Relaxed structures from a DFT study of W substituting for Sc at the Σ5 (210)[001] symmetric tilt grain boundary in L12 Al3Sc

They can include metastable forms and reference structures, such as a clean host or a free molecule. Learned potentials proposed many of the starting structures, and made any amorphous part.

A bicrystal and its third vector (Al126Sc41W), relaxed in r2SCAN:
168
Lattice="12.2598 0 0 0 9.1379 -0.0134 0 -0.0388 26.3893" pbc="T T T"
Al 2.042 1.536 0.211
Al 6.129 1.538 0.213
Al 10.217 1.536 0.211
Sc 0 8.481 0.867
Sc 4.09 8.476 0.865
Sc 8.169 8.476 0.865
Al 2.047 4.01 1.26
Al 6.13 4.011 1.266
Al 10.212 4.01 1.261
Al 0 2.275 1.919
Al 4.088 2.271 1.924
Al 8.171 2.271 1.924
Al 2.046 6.926 2.247
Al 10.213 6.926 2.246
Al 6.13 6.921 2.255
Al 2.043 0.465 2.854
Al 6.129 0.46 2.859
Al 10.216 0.465 2.854
Sc 0 5.031 2.959
Sc 4.089 5.025 2.972
Sc 8.171 5.025 2.972
Al 0 7.801 3.813
Al 4.088 7.794 3.828
Al 8.171 7.794 3.828
Al 2.042 3.205 3.875
Al 6.13 3.205 3.885
Al 10.217 3.205 3.875
Sc 0 1.394 4.737
Sc 4.085 1.391 4.739
Sc 8.174 1.391 4.739
Al 2.045 5.933 4.8
Al 6.13 5.925 4.816
Al 10.214 5.933 4.8
Al 2.047 8.698 5.635
Al 6.13 8.688 5.642
Al 10.212 8.698 5.635
Al 0 4.127 5.685
Al 4.093 4.121 5.708
Al 8.166 4.121 5.708
Al 2.045 2.29 6.59
Al 6.13 2.3 6.604
Al 10.214 2.29 6.59
Sc 0 6.873 6.564
Sc 4.081 6.863 6.605
Sc 8.178 6.863 6.605
Al 0 0.473 7.457
Al 4.079 0.468 7.481
Al 8.18 0.468 7.481
Al 2.037 5.045 7.55
Al 6.129 5.031 7.57
Al 10.222 5.045 7.55
Sc 0 3.218 8.419
Al 2.024 7.8 8.363
Al 6.13 7.784 8.386
Al 10.235 7.8 8.363
Sc 4.064 3.193 8.471
Sc 8.195 3.193 8.471
Al 2.016 1.37 9.302
Al 6.13 1.373 9.316
Al 10.243 1.37 9.302
Al 0 5.976 9.335
Al 4.041 5.926 9.384
Al 8.218 5.926 9.384
W 0 8.736 9.968
Sc 4.081 8.678 10.202
Sc 8.179 8.678 10.202
Al 2.007 4.139 10.331
Al 6.13 4.087 10.349
Al 10.252 4.139 10.331
Al 6.13 6.763 10.934
Al 1.935 6.896 10.948
Al 10.324 6.896 10.948
Al 0 2.22 11.184
Al 4.037 2.248 11.271
Al 8.222 2.248 11.271
Al 1.89 0.394 11.851
Al 10.369 0.394 11.851
Al 6.13 0.535 11.918
Sc 4.027 5.189 12.299
Sc 8.232 5.189 12.299
Sc 0 5.231 12.359
Al 1.99 2.915 12.944
Al 10.27 2.915 12.944
Al 6.13 2.999 12.973
Al 6.129 7.571 13.402
Al 2.062 7.518 13.479
Al 10.197 7.518 13.479
Sc 4.034 0.613 14.021
Sc 8.225 0.613 14.021
Sc 0 0.563 14.111
Al 6.129 5.1 14.426
Al 2.041 5.022 14.47
Al 10.217 5.022 14.47
Al 0 6.784 15.138
Al 4.084 6.806 15.121
Al 8.175 6.806 15.121
Al 6.129 2.132 15.421
Al 2.038 2.164 15.438
Al 10.221 2.164 15.438
Al 6.129 8.616 16.038
Al 2.049 8.616 16.072
Al 10.21 8.616 16.072
Sc -0.001 4.046 16.178
Sc 4.102 4.048 16.161
Sc 8.156 4.048 16.16
Al 0 1.282 17.038
Al 4.084 1.275 17.01
Al 8.175 1.275 17.01
Al 2.048 5.872 17.078
Al 6.129 5.874 17.073
Al 10.211 5.873 17.078
Sc -0.001 7.686 17.939
Sc 4.091 7.684 17.94
Sc 8.168 7.684 17.94
Al 2.047 3.144 18.008
Al 6.129 3.139 17.995
Al 10.212 3.144 18.008
Al 2.044 0.385 18.843
Al 6.129 0.385 18.832
Al 10.215 0.386 18.843
Al 0 4.956 18.903
Al 4.088 4.955 18.895
Al 8.171 4.955 18.895
Sc 0 2.215 19.798
Sc 4.089 2.211 19.791
Sc 8.17 2.21 19.791
Al 2.044 6.779 19.794
Al 6.129 6.781 19.794
Al 10.215 6.779 19.794
Al 2.044 4.041 20.748
Al 6.129 4.041 20.744
Al 10.215 4.041 20.748
Al 0 8.608 20.692
Al 4.087 8.607 20.689
Al 8.172 8.607 20.689
Al 2.043 1.279 21.58
Al 6.129 1.278 21.579
Al 10.216 1.279 21.58
Sc 0 5.879 21.652
Sc 4.087 5.877 21.651
Sc 8.172 5.877 21.651
Al 2.043 7.692 22.51
Al 6.13 7.691 22.508
Al 10.216 7.692 22.51
Al 0 3.147 22.564
Al 4.087 3.146 22.562
Al 8.172 3.146 22.562
Sc 0 0.378 23.425
Sc 4.085 0.377 23.419
Sc 8.174 0.377 23.419
Al 2.045 4.951 23.53
Al 6.13 4.951 23.529
Al 10.214 4.95 23.531
Al 2.045 2.275 24.137
Al 6.129 2.273 24.137
Al 10.214 2.275 24.137
Al 0 6.762 24.467
Al 4.087 6.761 24.463
Al 8.172 6.761 24.464
Al 2.044 8.5 25.127
Al 6.129 8.504 25.126
Al 10.215 8.5 25.127
Sc 0 3.827 25.52
Sc 4.089 3.828 25.521
Sc 8.17 3.828 25.521
Al 2.042 6.027 26.175
Al 6.129 6.029 26.178
Al 10.217 6.027 26.175
